Relaxed structures from a DFT study of an interstitial N2 molecule in amorphous In-Ga-Zn oxide (In:Ga:Zn = 3:2:1)

They can include metastable forms and reference structures, such as a clean host or a free molecule. Learned potentials proposed many of the starting structures, and made any amorphous part.

A periodic cell (Ga24In36N2O102Zn12), relaxed in r2SCAN:
176
Lattice="12.9878 0 0 0 12.9878 0 0 0 12.9878" pbc="T T T"
O 10.203 11.458 0.142
O 0.678 11.808 0.131
In 0.302 4.402 0.169
O 8.998 9.19 0.44
Ga 10.308 0.299 0.509
O 0.69 2.413 0.818
O 12.353 9.479 0.78
In 2.723 11.95 0.84
O 2.933 5.808 0.934
Ga 0.454 8.041 0.973
Ga 4.248 4.482 1.098
O 5.483 0.598 1.165
In 7.419 1.449 1.24
O 10.583 6.765 1.352
O 6.605 8.126 1.433
O 7.541 3.567 1.488
O 11.611 4.016 1.54
O 5.671 5.575 1.458
O 0.154 6.233 1.468
In 5.945 10.152 1.619
Ga 12.516 11.204 1.591
In 8.653 7.504 1.655
O 9.59 1.469 1.825
Zn 9.337 10.491 1.855
O 11.736 12.958 1.929
O 3.982 10.839 2.044
O 7.625 11.298 2.181
In 11.887 2.109 2.268
In 2.099 2.461 2.328
Ga 11.561 5.631 2.4
O 1.598 8.332 2.379
O 4.058 3.238 2.492
O 2.801 0.442 2.587
In 1.992 6.334 2.807
O 10.972 10.62 2.826
O 0.913 10.982 2.856
In 5.633 7.128 3.049
In 4.849 0.671 3.129
O 1.522 4.334 3.12
Ga 7.339 4.452 3.07
O 7.704 6.251 3.192
O 8.953 8.465 3.508
O 6.979 1.22 3.56
O 0.551 1.724 3.594
O 5.37 9.263 3.64
Zn 9.12 1.711 3.693
Zn 10.876 12.329 3.74
O 3.884 6.373 3.893
Ga 0.904 9.329 3.867
Ga 3.883 10.502 3.884
O 12.372 8.136 3.979
In 1.342 12.725 4.02
Zn 4.096 4.358 4.145
In 7.441 12.029 4.112
O 8.537 3.526 4.18
O 11.082 5.491 4.184
O 10.978 2.46 4.252
O 5.358 11.89 4.265
O 6.019 4.339 4.407
In 10.68 9.177 4.382
O 2.69 9.175 4.629
O 9.243 12.951 4.558
Ga 8.307 7.224 4.81
Ga 10.153 4.031 4.928
O 12.408 12.646 4.891
Zn 1.203 4.414 5.006
O 1.287 6.41 4.986
O 2.94 11.737 5.037
O 4.68 1.482 5.068
Zn 12.331 6.743 5.327
O 6.456 7.549 5.3
In 6.628 2.5 5.423
Ga 6.144 9.387 5.377
O 7.638 10.412 5.445
In 12.451 1.711 5.602
O 2.976 3.716 5.641
O 0.323 10.128 5.562
In 3.017 7.387 5.732
O 10.533 10.753 5.713
Ga 3.127 1.892 5.895
O 8.239 5.696 5.949
O 1.548 0.963 5.953
O 9.489 8.051 6.075
O 0.009 3.641 6.238
Ga 12.121 11.426 6.302
Zn 4.652 12.184 6.258
Zn 9.239 0.255 6.508
In 6.191 5.66 6.486
O 4.913 10.123 6.496
O 8.266 1.935 6.62
In 2.062 10.53 6.609
O 10.303 3.795 6.784
O 4.139 6.003 6.81
O 11.124 0.565 6.91
O 11.508 6.316 7.033
In 9.046 9.909 6.993
O 5.796 3.588 7.071
Ga 11.906 4.558 7.389
O 2.578 8.693 7.402
O 5.914 0.045 7.481
In 9.436 6.297 7.544
N 1.179 5.849 7.571
O 3.408 1.844 7.732
In 3.74 4.101 7.689
O 0.258 11.701 7.766
O 3.114 11.915 7.891
O 8.804 11.906 7.853
Ga 8.923 2.956 8.032
In 1.668 0.463 8.053
Zn 4.377 9.642 8.245
N 1.889 6.262 8.295
O 0.039 1.77 8.397
O 7.404 9.586 8.404
O 10.678 10.042 8.422
O 6.192 6.224 8.637
Ga 11.373 0.945 8.666
In 5.334 1.666 8.713
O 8.611 4.661 8.668
In 6.808 11.645 8.733
O 2.19 3.845 9.158
O 12.223 4.472 9.198
O 9.39 7.548 9.193
Zn 1.838 8.499 9.249
O 7.32 2.344 9.261
O 10.128 2.13 9.355
Ga 0.548 3.194 9.441
Ga 9.769 11.396 9.449
O 4.789 3.654 9.553
O 0.177 7.544 9.566
In 11.342 8.455 9.58
In 6.777 4.433 9.655
O 3.92 8.458 9.713
O 5.079 10.866 9.702
Ga 0.008 11.395 9.675
O 11.302 12.446 9.74
Ga 5.108 7.071 9.813
Ga 8.045 8.624 9.849
O 1.645 10.339 9.845
In 3.232 11.982 10.22
O 1.188 12.906 10.184
O 8.127 12.366 10.307
O 4.576 0.659 10.404
Zn 12.888 5.959 10.576
O 9.132 9.985 10.716
O 6.535 8.025 10.823
In 3.22 4.252 10.911
O 12.231 10.112 10.852
In 8.105 1.44 10.977
O 4.005 6.16 11.02
O 0.19 2.757 11.171
In 11.005 3.023 11.225
In 4.841 9.62 11.447
O 6.483 5.028 11.632
O 10.974 7.627 11.556
O 9.021 3.254 11.721
O 1.459 5.347 11.671
Zn 1.204 10.024 11.811
O 11.555 5 11.881
O 3.18 10.826 12.033
In 0.623 0.874 12.181
In 8.166 11.248 12.232
O 6.635 2.283 12.277
O 11.415 1.253 12.373
In 4.671 1.459 12.365
Ga 2.918 6.955 12.416
O 1.484 8.138 12.416
In 10.801 9.553 12.359
Ga 10.32 6.232 12.542
O 2.733 0.658 12.616
O 6.249 10.651 12.608
O 3.821 3.384 12.67
Ga 7.707 4.139 12.706
In 6.193 6.834 12.711
O 8.475 0.314 12.767
O 4.432 8.049 12.78
O 8.495 5.998 12.944

A periodic cell (Ga24In36N2O102Zn12), relaxed in HSE06:
176
Lattice="12.9878 0 0 0 12.9878 0 0 0 12.9878" pbc="T T T"
In 0.27 4.375 0.137
O 10.151 11.458 0.13
O 0.705 11.812 0.164
Ga 10.282 0.293 0.515
O 9.041 9.142 0.466
O 0.703 2.407 0.813
O 12.366 9.482 0.773
In 2.755 11.973 0.83
O 2.93 5.851 0.921
Ga 0.456 8.03 0.974
Ga 4.235 4.515 1.073
O 5.477 0.65 1.179
In 7.41 1.471 1.233
O 5.652 5.612 1.408
O 0.144 6.219 1.442
O 10.564 6.701 1.357
O 6.631 8.126 1.447
O 7.525 3.582 1.488
O 11.619 3.969 1.519
In 5.96 10.136 1.612
Ga 12.529 11.195 1.612
In 8.666 7.482 1.68
O 9.545 1.438 1.824
Zn 9.329 10.484 1.835
O 11.715 12.941 1.932
O 4.003 10.852 2.03
O 7.618 11.276 2.195
In 11.913 2.077 2.255
In 2.099 2.461 2.328
Ga 11.576 5.581 2.375
O 1.573 8.298 2.401
O 4.019 3.291 2.468
O 2.82 0.449 2.602
In 1.984 6.306 2.801
O 10.959 10.611 2.828
O 0.9 10.968 2.891
In 5.631 7.119 3.028
In 4.863 0.645 3.141
O 1.476 4.325 3.103
Ga 7.372 4.435 3.093
O 7.676 6.243 3.205
O 8.955 8.428 3.526
O 6.979 1.213 3.587
O 0.563 1.689 3.579
O 5.37 9.259 3.625
Zn 9.116 1.697 3.694
Zn 10.892 12.306 3.77
O 3.887 6.366 3.866
Ga 0.91 9.313 3.887
Ga 3.892 10.495 3.865
O 12.366 8.161 4.023
In 1.359 12.714 4.024
Zn 4.12 4.359 4.146
In 7.455 12.023 4.106
O 11.003 2.419 4.226
O 8.59 3.532 4.17
O 11.134 5.448 4.16
O 5.378 11.879 4.262
O 6.04 4.288 4.4
In 10.66 9.169 4.375
O 2.71 9.161 4.621
O 9.246 12.935 4.565
Ga 8.272 7.229 4.833
Ga 10.213 3.994 4.905
O 12.431 12.62 4.917
Zn 1.214 4.402 5.002
O 1.297 6.4 4.983
O 2.958 11.726 5.02
O 4.678 1.457 5.075
Zn 12.335 6.725 5.315
O 6.429 7.559 5.304
In 6.607 2.484 5.444
Ga 6.14 9.396 5.361
O 7.639 10.411 5.441
In 12.465 1.692 5.591
O 2.981 3.697 5.63
O 0.385 10.107 5.599
In 3.018 7.373 5.718
O 10.57 10.722 5.725
O 1.557 0.954 5.95
Ga 3.132 1.884 5.903
O 8.196 5.724 5.981
O 9.465 8.057 6.087
O 12.974 3.631 6.208
Zn 4.685 12.189 6.247
Ga 12.168 11.371 6.302
Zn 9.248 0.276 6.509
In 6.175 5.667 6.51
O 4.92 10.134 6.493
O 8.242 1.941 6.633
In 2.134 10.512 6.59
O 10.293 3.796 6.765
O 4.125 5.975 6.773
O 11.113 0.647 6.903
O 11.49 6.294 7.011
In 9.05 9.917 6.989
O 5.776 3.597 7.067
Ga 11.897 4.542 7.374
O 2.609 8.681 7.399
O 5.898 0.056 7.515
In 9.434 6.303 7.541
N 1.184 5.852 7.588
O 3.402 1.837 7.737
In 3.735 4.09 7.686
O 0.235 11.714 7.788
O 8.813 11.908 7.844
O 3.093 11.911 7.898
In 1.652 0.448 8.044
Ga 8.924 2.969 8.024
N 1.897 6.268 8.297
Zn 4.412 9.641 8.252
O 0.059 1.765 8.409
O 7.415 9.609 8.408
O 10.662 10.033 8.434
O 8.586 4.668 8.65
O 6.14 6.219 8.648
Ga 11.379 0.968 8.66
In 5.306 1.668 8.743
In 6.823 11.66 8.726
O 2.189 3.842 9.156
O 12.242 4.472 9.169
O 9.393 7.553 9.188
Zn 1.829 8.524 9.238
O 10.133 2.155 9.35
O 7.29 2.353 9.27
Ga 9.775 11.402 9.438
Ga 0.549 3.193 9.452
O 4.77 3.67 9.551
In 6.757 4.436 9.64
O 0.161 7.557 9.562
In 11.336 8.466 9.597
O 3.945 8.483 9.729
O 5.093 10.894 9.697
Ga 0 11.408 9.686
O 11.291 12.464 9.726
Ga 8.06 8.64 9.842
Ga 5.111 7.086 9.852
O 1.633 10.347 9.871
In 3.229 11.986 10.209
O 1.191 12.902 10.199
O 8.118 12.392 10.29
O 4.55 0.672 10.426
Zn 12.873 5.944 10.547
O 9.121 10.008 10.717
O 6.557 8.033 10.817
In 3.198 4.299 10.904
O 12.209 10.131 10.86
In 8.064 1.458 10.979
O 3.978 6.199 11.049
O 0.138 2.72 11.158
In 10.975 2.995 11.25
In 4.868 9.663 11.434
O 6.497 5.055 11.605
O 1.4 5.278 11.641
O 10.958 7.636 11.562
O 8.999 3.242 11.731
Zn 1.209 10.045 11.829
O 11.509 4.982 11.866
O 3.21 10.86 12.025
In 0.625 0.872 12.189
In 8.159 11.289 12.195
O 6.612 2.301 12.282
O 11.411 1.245 12.408
In 4.651 1.494 12.374
O 1.519 8.159 12.443
In 10.798 9.557 12.37
Ga 10.303 6.233 12.534
Ga 2.992 7.043 12.464
O 2.728 0.688 12.647
O 3.823 3.42 12.642
O 6.282 10.647 12.613
O 8.452 0.335 12.749
Ga 7.683 4.145 12.701
In 6.254 6.859 12.707
O 4.505 8.104 12.777
O 8.477 6.009 12.942
